Relaxed structures from a DFT study of Hacac adsorbed on Co/Si-terminated CoSi(100)

They can include metastable forms and reference structures, such as a clean host or a free molecule. Learned potentials proposed many of the starting structures, and made any amorphous part.

A slab (C5Co48H8O2Si48), relaxed in rev-vdW-DF2 with the first 48 atoms held:
111
Lattice="12.4992 0 0 -3.1248 9.3744 0 0 0 25" pbc="T T F"
Co 0 2.219 6
Co 6.25 2.219 6
Co 3.125 5.344 6
Co 9.374 5.344 6
Co 0 8.469 6
Co 6.25 8.469 6
Si 0.983 0 6.055
Si 7.232 0 6.055
Si 4.107 3.125 6.055
Si 10.357 3.125 6.055
Si 0.983 6.25 6.055
Si 7.232 6.25 6.055
Si 4.687 0.58 6.874
Si 10.937 0.58 6.874
Co 2.468 1.562 6.929
Co 8.718 1.562 6.929
Si 1.562 3.704 6.874
Si 7.812 3.704 6.874
Co -0.657 4.687 6.929
Co 5.593 4.687 6.929
Si -1.562 6.829 6.874
Si 4.687 6.829 6.874
Co 2.468 7.812 6.929
Co 8.718 7.812 6.929
Co 4.687 2.468 8.21
Co 10.937 2.468 8.21
Co 1.562 5.593 8.21
Co 7.812 5.593 8.21
Co -1.562 8.718 8.21
Co 4.687 8.718 8.21
Si 0.58 1.562 8.264
Si 6.829 1.562 8.264
Si 3.704 4.687 8.264
Si 9.954 4.687 8.264
Si 0.58 7.812 8.264
Si 6.829 7.812 8.264
Co 5.344 0 9.139
Co 11.594 0 9.139
Si 3.125 0.983 9.084
Si 9.374 0.983 9.084
Co 2.219 3.125 9.139
Co 8.469 3.125 9.139
Si 0 4.107 9.084
Si 6.25 4.107 9.084
Co -0.906 6.25 9.139
Co 5.344 6.25 9.139
Si 3.125 7.232 9.084
Si 9.374 7.232 9.084
Co 0.02 2.213 10.423
Co 6.269 2.226 10.426
Co 3.134 5.341 10.426
Co 9.382 5.333 10.426
Co 0.011 8.466 10.423
Co 6.266 8.477 10.425
Si 7.234 0.011 10.493
Si 4.111 3.128 10.496
Si 10.361 3.124 10.488
Si 0.981 6.25 10.496
Si 7.228 6.24 10.491
Si -2.137 9.371 10.495
Si 4.692 0.575 11.299
Si 10.96 0.568 11.295
Co 2.495 1.537 11.311
Co 8.734 1.568 11.339
Si 1.572 3.696 11.303
Si 7.821 3.684 11.343
Co -0.642 4.66 11.305
Co 5.599 4.665 11.318
Si -1.557 6.815 11.298
Si 4.683 6.832 11.286
Co 2.476 7.794 11.305
Co 8.73 7.776 11.301
Co 4.761 2.505 12.613
Co 10.999 2.478 12.599
Co 1.606 5.618 12.615
Co 7.818 5.567 12.603
Co -1.516 8.726 12.613
Co 4.738 8.753 12.601
Si 0.624 1.538 12.845
Si 6.872 1.574 12.819
Si 9.95 4.633 12.814
Si 6.871 7.784 12.848
Si 3.734 4.681 12.859
Si 0.608 7.791 12.874
Co 2.221 3.072 13.407
Co -0.935 6.177 13.409
Co 5.316 6.244 13.371
Si 9.45 7.165 13.441
Co 2.215 9.341 13.399
Co 8.486 9.308 13.394
Si 9.506 0.889 13.453
Si 3.234 0.954 13.466
Si 0.101 4.06 13.451
Si 3.211 7.217 13.457
Co 8.521 2.966 13.63
Si 6.277 4.116 13.597
O 6.423 3.837 15.32
C 7.444 2.828 15.376
H 6.066 1.153 15.466
H -1.553 5.467 15.498
C 8.773 3.282 15.726
H 7.352 5.197 15.822
C 6.927 1.571 16.022
H 9.503 2.521 16.009
H 7.707 0.799 16.087
C 9.118 4.595 16.081
O 8.238 5.587 16.1
C 10.494 4.997 16.42
H -1.373 4.142 16.687
H 6.569 1.817 17.037
H 10.508 5.766 17.203

A slab (C5Co48H8O2Si48), relaxed in rev-vdW-DF2 with the first 48 atoms held:
111
Lattice="12.4992 0 0 -3.1248 9.3744 0 0 0 25" pbc="T T F"
Co 0 2.219 6
Co 6.25 2.219 6
Co 3.125 5.344 6
Co 9.374 5.344 6
Co 0 8.469 6
Co 6.25 8.469 6
Si 0.983 0 6.055
Si 7.232 0 6.055
Si 4.107 3.125 6.055
Si 10.357 3.125 6.055
Si 0.983 6.25 6.055
Si 7.232 6.25 6.055
Si 4.687 0.58 6.874
Si 10.937 0.58 6.874
Co 2.468 1.562 6.929
Co 8.718 1.562 6.929
Si 1.562 3.704 6.874
Si 7.812 3.704 6.874
Co -0.657 4.687 6.929
Co 5.593 4.687 6.929
Si -1.562 6.829 6.874
Si 4.687 6.829 6.874
Co 2.468 7.812 6.929
Co 8.718 7.812 6.929
Co 4.687 2.468 8.21
Co 10.937 2.468 8.21
Co 1.562 5.593 8.21
Co 7.812 5.593 8.21
Co -1.562 8.718 8.21
Co 4.687 8.718 8.21
Si 0.58 1.562 8.264
Si 6.829 1.562 8.264
Si 3.704 4.687 8.264
Si 9.954 4.687 8.264
Si 0.58 7.812 8.264
Si 6.829 7.812 8.264
Co 5.344 0 9.139
Co 11.594 0 9.139
Si 3.125 0.983 9.084
Si 9.374 0.983 9.084
Co 2.219 3.125 9.139
Co 8.469 3.125 9.139
Si 0 4.107 9.084
Si 6.25 4.107 9.084
Co -0.906 6.25 9.139
Co 5.344 6.25 9.139
Si 3.125 7.232 9.084
Si 9.374 7.232 9.084
Co 0.017 2.218 10.427
Co 6.269 2.23 10.429
Co 3.141 5.341 10.427
Co 9.383 5.339 10.423
Co 0.007 8.472 10.425
Co 6.263 8.459 10.427
Si 0.98 0.004 10.497
Si 4.115 3.132 10.491
Si 10.361 3.124 10.495
Si 0.98 6.25 10.486
Si 7.229 6.244 10.504
Si 4.111 9.372 10.481
Si 4.691 0.581 11.298
Si 10.948 0.562 11.3
Co 2.485 1.549 11.318
Co 8.739 1.52 11.306
Si 1.57 3.697 11.308
Si 7.83 3.692 11.293
Co -0.634 4.662 11.313
Si -1.561 6.821 11.299
Si 4.708 6.819 11.318
Co 2.469 7.804 11.277
Co 8.724 7.778 11.318
Co 5.604 4.682 11.374
Co 4.74 2.487 12.599
Co 10.999 2.479 12.602
Co 1.615 5.633 12.609
Co 7.825 5.58 12.624
Co -1.521 8.742 12.611
Co 4.725 8.724 12.603
Si 6.867 1.547 12.844
Si 3.733 4.677 12.776
Si 9.983 4.679 12.849
Si 0.602 7.816 12.844
Si 0.621 1.548 12.863
Si 6.836 7.767 12.876
Co 8.514 3.05 13.362
Co 2.222 3.093 13.431
Co -0.911 6.203 13.4
Si 3.16 7.243 13.398
Co 2.204 9.346 13.415
Co 8.459 9.313 13.402
Si 9.482 0.922 13.457
Si 3.219 0.959 13.476
Si 0.1 4.081 13.476
Si 9.471 7.19 13.46
Si 6.38 3.959 13.578
Co 5.328 6.192 13.651
O 6.051 4.034 15.307
C 6.067 5.467 15.408
H 8.211 5.571 15.624
H 4.49 3.73 15.667
H 1.621 5.884 15.705
C 4.806 6.085 15.743
O 3.568 4.051 15.957
C 3.637 5.367 16.061
C 7.306 5.974 16.097
H 4.832 7.123 16.082
H 7.354 7.072 16.078
C 2.379 6.008 16.506
H 2.509 7.077 16.706
H 7.287 5.635 17.149
H 1.986 5.495 17.396

A slab (C5Co48H8O2Si48), relaxed in rev-vdW-DF2 with the first 48 atoms held:
111
Lattice="12.4992 0 0 -3.1248 9.3744 0 0 0 25" pbc="T T F"
Co 0 2.219 6
Co 6.25 2.219 6
Co 3.125 5.344 6
Co 9.374 5.344 6
Co 0 8.469 6
Co 6.25 8.469 6
Si 0.983 0 6.055
Si 7.232 0 6.055
Si 4.107 3.125 6.055
Si 10.357 3.125 6.055
Si 0.983 6.25 6.055
Si 7.232 6.25 6.055
Si 4.687 0.58 6.874
Si 10.937 0.58 6.874
Co 2.468 1.562 6.929
Co 8.718 1.562 6.929
Si 1.562 3.704 6.874
Si 7.812 3.704 6.874
Co -0.657 4.687 6.929
Co 5.593 4.687 6.929
Si -1.562 6.829 6.874
Si 4.687 6.829 6.874
Co 2.468 7.812 6.929
Co 8.718 7.812 6.929
Co 4.687 2.468 8.21
Co 10.937 2.468 8.21
Co 1.562 5.593 8.21
Co 7.812 5.593 8.21
Co -1.562 8.718 8.21
Co 4.687 8.718 8.21
Si 0.58 1.562 8.264
Si 6.829 1.562 8.264
Si 3.704 4.687 8.264
Si 9.954 4.687 8.264
Si 0.58 7.812 8.264
Si 6.829 7.812 8.264
Co 5.344 0 9.139
Co 11.594 0 9.139
Si 3.125 0.983 9.084
Si 9.374 0.983 9.084
Co 2.219 3.125 9.139
Co 8.469 3.125 9.139
Si 0 4.107 9.084
Si 6.25 4.107 9.084
Co -0.906 6.25 9.139
Co 5.344 6.25 9.139
Si 3.125 7.232 9.084
Si 9.374 7.232 9.084
Co 0.001 2.228 10.425
Co 6.262 2.204 10.427
Co 9.391 5.344 10.422
Co 3.164 5.358 10.415
Co 0.017 8.474 10.415
Co 6.261 8.458 10.424
Si 0.976 0.007 10.468
Si 4.114 3.124 10.479
Si 10.352 3.133 10.512
Si 7.239 6.24 10.502
Si 0.996 6.263 10.471
Si 4.104 9.36 10.519
Si 4.694 0.574 11.325
Si 10.936 0.57 11.306
Co 8.729 1.518 11.323
Co 2.464 1.561 11.276
Si 1.56 3.699 11.282
Si 7.831 3.681 11.303
Co 5.626 4.641 11.308
Co -0.669 4.705 11.343
Si -1.556 6.818 11.323
Si 4.725 6.818 11.292
Co 8.731 7.783 11.316
Co 2.488 7.806 11.39
Co 1.631 5.58 12.527
Co 4.716 2.475 12.6
Co 10.976 2.489 12.629
Co 7.9 5.598 12.619
Co -1.54 8.754 12.56
Si 0.582 7.812 12.719
Co 4.716 8.697 12.658
Si 0.6 1.562 12.837
Si 3.744 4.664 12.829
Si 6.829 1.495 12.863
Si 10.033 4.687 12.948
Si 6.868 7.793 12.859
Si 3.106 0.998 13.423
Co 2.191 3.106 13.406
Co 8.464 3.055 13.397
Co 5.4 6.161 13.372
Co 8.472 9.32 13.412
Si 9.465 0.925 13.48
Si 6.369 4.03 13.452
Si 0.094 4.098 13.465
Si 3.294 7.074 13.54
Si 9.491 7.211 13.478
Co -0.794 6.255 13.573
Co 2.046 9.327 13.616
O 2.522 6.969 15.089
C 1.511 7.974 15.067
H 5.599 0.61 15.235
C 0.13 7.389 15.283
H -0.652 8.142 15.405
H 1.715 5.646 15.82
C -0.109 6.162 15.93
C 1.921 9.182 15.868
O 0.878 5.294 16.233
H 4.205 0.338 16.331
H 10.313 6.543 16.38
H 10.793 4.823 16.471
H 2.687 8.91 16.611
C -1.381 5.855 16.663
H -1.188 5.946 17.746

A slab (C5Co48H8O2Si48), relaxed in rev-vdW-DF2 with the first 48 atoms held:
111
Lattice="12.4992 0 0 -3.1248 9.3744 0 0 0 25" pbc="T T F"
Co 0 2.219 6
Co 6.25 2.219 6
Co 3.125 5.344 6
Co 9.374 5.344 6
Co 0 8.469 6
Co 6.25 8.469 6
Si 0.983 0 6.055
Si 7.232 0 6.055
Si 4.107 3.125 6.055
Si 10.357 3.125 6.055
Si 0.983 6.25 6.055
Si 7.232 6.25 6.055
Si 4.687 0.58 6.874
Si 10.937 0.58 6.874
Co 2.468 1.562 6.929
Co 8.718 1.562 6.929
Si 1.562 3.704 6.874
Si 7.812 3.704 6.874
Co -0.657 4.687 6.929
Co 5.593 4.687 6.929
Si -1.562 6.829 6.874
Si 4.687 6.829 6.874
Co 2.468 7.812 6.929
Co 8.718 7.812 6.929
Co 4.687 2.468 8.21
Co 10.937 2.468 8.21
Co 1.562 5.593 8.21
Co 7.812 5.593 8.21
Co -1.562 8.718 8.21
Co 4.687 8.718 8.21
Si 0.58 1.562 8.264
Si 6.829 1.562 8.264
Si 3.704 4.687 8.264
Si 9.954 4.687 8.264
Si 0.58 7.812 8.264
Si 6.829 7.812 8.264
Co 5.344 0 9.139
Co 11.594 0 9.139
Si 3.125 0.983 9.084
Si 9.374 0.983 9.084
Co 2.219 3.125 9.139
Co 8.469 3.125 9.139
Si 0 4.107 9.084
Si 6.25 4.107 9.084
Co -0.906 6.25 9.139
Co 5.344 6.25 9.139
Si 3.125 7.232 9.084
Si 9.374 7.232 9.084
Co 0.015 2.219 10.425
Co 6.261 2.219 10.426
Co 3.135 5.345 10.428
Co 9.388 5.33 10.427
Co 0.013 8.466 10.427
Co 6.266 8.478 10.43
Si 7.236 0.003 10.486
Si 4.104 3.13 10.488
Si 10.359 3.13 10.492
Si 7.233 6.238 10.495
Si 0.981 6.251 10.497
Si -2.137 9.372 10.493
Si 4.688 0.571 11.308
Si 10.972 0.571 11.285
Co 2.484 1.54 11.311
Co 8.732 1.567 11.337
Si 1.567 3.698 11.308
Si 7.825 3.684 11.322
Co -0.641 4.657 11.319
Co 5.602 4.659 11.314
Si -1.557 6.812 11.302
Si 4.691 6.832 11.292
Co 2.481 7.801 11.314
Co 8.737 7.776 11.302
Co 4.729 2.503 12.6
Co 10.987 2.481 12.61
Co 7.825 5.547 12.603
Co 1.6 5.62 12.616
Co -1.514 8.732 12.609
Co 4.739 8.757 12.604
Si 6.834 1.564 12.754
Si 3.725 4.685 12.848
Si 0.62 1.551 12.857
Si 9.967 4.629 12.868
Si 0.61 7.801 12.857
Si 6.886 7.762 12.854
Si 9.525 0.872 13.4
Co 2.215 3.08 13.416
Co -0.924 6.192 13.405
Co 5.327 6.225 13.371
Co 2.213 9.344 13.437
Co 8.489 9.307 13.384
Si 3.215 0.958 13.47
Si 0.093 4.072 13.484
Si 3.215 7.21 13.458
Si 9.463 7.17 13.452
Co 8.468 3.016 13.62
Si 6.26 4.07 13.573
O 6.346 3.813 15.312
C 7.784 3.745 15.388
H 5.967 2.23 15.638
H 8.005 5.876 15.626
C 8.336 2.447 15.712
H 4.852 8.631 15.708
O 6.252 1.292 15.905
C 7.571 1.309 16.026
H 9.373 2.426 16.056
C 8.361 4.946 16.088
H 9.461 4.936 16.063
C 8.157 0.028 16.483
H 9.237 0.111 16.653
H 8.028 4.934 17.142
H 4.527 9.061 17.399

A slab (C5Co48H8O2Si48), relaxed in rev-vdW-DF2 with the first 48 atoms held:
111
Lattice="12.4992 0 0 -3.1248 9.3744 0 0 0 25" pbc="T T F"
Co 0 2.219 6
Co 6.25 2.219 6
Co 3.125 5.344 6
Co 9.374 5.344 6
Co 0 8.469 6
Co 6.25 8.469 6
Si 0.983 0 6.055
Si 7.232 0 6.055
Si 4.107 3.125 6.055
Si 10.357 3.125 6.055
Si 0.983 6.25 6.055
Si 7.232 6.25 6.055
Si 4.687 0.58 6.874
Si 10.937 0.58 6.874
Co 2.468 1.562 6.929
Co 8.718 1.562 6.929
Si 1.562 3.704 6.874
Si 7.812 3.704 6.874
Co -0.657 4.687 6.929
Co 5.593 4.687 6.929
Si -1.562 6.829 6.874
Si 4.687 6.829 6.874
Co 2.468 7.812 6.929
Co 8.718 7.812 6.929
Co 4.687 2.468 8.21
Co 10.937 2.468 8.21
Co 1.562 5.593 8.21
Co 7.812 5.593 8.21
Co -1.562 8.718 8.21
Co 4.687 8.718 8.21
Si 0.58 1.562 8.264
Si 6.829 1.562 8.264
Si 3.704 4.687 8.264
Si 9.954 4.687 8.264
Si 0.58 7.812 8.264
Si 6.829 7.812 8.264
Co 5.344 0 9.139
Co 11.594 0 9.139
Si 3.125 0.983 9.084
Si 9.374 0.983 9.084
Co 2.219 3.125 9.139
Co 8.469 3.125 9.139
Si 0 4.107 9.084
Si 6.25 4.107 9.084
Co -0.906 6.25 9.139
Co 5.344 6.25 9.139
Si 3.125 7.232 9.084
Si 9.374 7.232 9.084
Co 0.021 2.239 10.428
Co 6.266 2.217 10.42
Co 3.138 5.336 10.416
Co 9.391 5.348 10.429
Co 0.012 8.459 10.42
Co 6.257 8.465 10.425
Si 0.983 0.003 10.475
Si 4.113 3.12 10.492
Si 10.363 3.145 10.503
Si 0.977 6.235 10.508
Si 7.23 6.249 10.49
Si 4.106 9.371 10.497
Si 4.703 0.559 11.293
Si 10.933 0.581 11.295
Co 2.491 1.524 11.297
Co 8.729 1.54 11.306
Si 1.59 3.692 11.292
Si 7.82 3.696 11.3
Co 5.61 4.658 11.312
Si -1.556 6.826 11.328
Si 4.688 6.815 11.304
Co 2.484 7.769 11.309
Co 8.719 7.804 11.293
Co -0.648 4.695 11.412
Co 4.754 2.472 12.601
Co 10.989 2.483 12.592
Co 1.598 5.568 12.624
Co 7.856 5.623 12.604
Co -1.53 8.749 12.583
Co 4.728 8.733 12.615
Si 0.612 1.55 12.837
Si 3.74 4.671 12.849
Si 9.986 4.707 12.837
Si 0.595 7.769 12.807
Si 6.853 7.804 12.842
Si 6.873 1.54 12.867
Si 3.241 0.909 13.44
Co 2.282 3.035 13.364
Co 8.472 3.089 13.399
Co 5.34 6.195 13.405
Si 9.407 7.243 13.441
Co 2.213 9.301 13.4
Co 8.447 9.345 13.414
Si 9.463 0.967 13.469
Si 6.357 4.072 13.473
Si 3.21 7.182 13.481
Si 0.166 3.962 13.573
Co -0.994 6.295 13.636
O -0.31 3.995 15.212
C -1.098 5.153 15.366
H 9.679 3.906 15.614
H 0.786 6.157 15.577
C -0.295 6.334 15.62
H 1.103 8.311 15.637
H -2.248 9.04 15.949
C -0.664 7.618 16.03
C 10.126 4.795 16.09
H 9.371 5.588 16.088
O 0.284 8.565 16.136
H 9.724 7.411 16.464
C -1.966 8.14 16.522
H 10.37 4.524 17.132
H -1.837 8.451 17.573
